Relaxed surfaces of SnBi2S4 (R-3m)

Miller indices refer to the conventional cell with roughly a = 4.0 Å, c = 39.1 Å. A slab's termination, or an adsorbate's site, needn't be the most stable one. Unless it was free, the lattice is the bulk crystal's, which may come from another functional.

A (0001) slab (2 Bi, 4 S and 1 Sn atoms), relaxed in r2SCAN:
7
Lattice="4.0542 0 0 -2.0271 3.5111 0 0 0 24.4359" pbc="T T F"
S 0 0 7.23
Bi 0 2.341 8.633
S 2.027 1.17 10.523
Sn 0 0 12.218
S 0 2.341 13.913
Bi 2.027 1.17 15.803
S 0 0 17.205
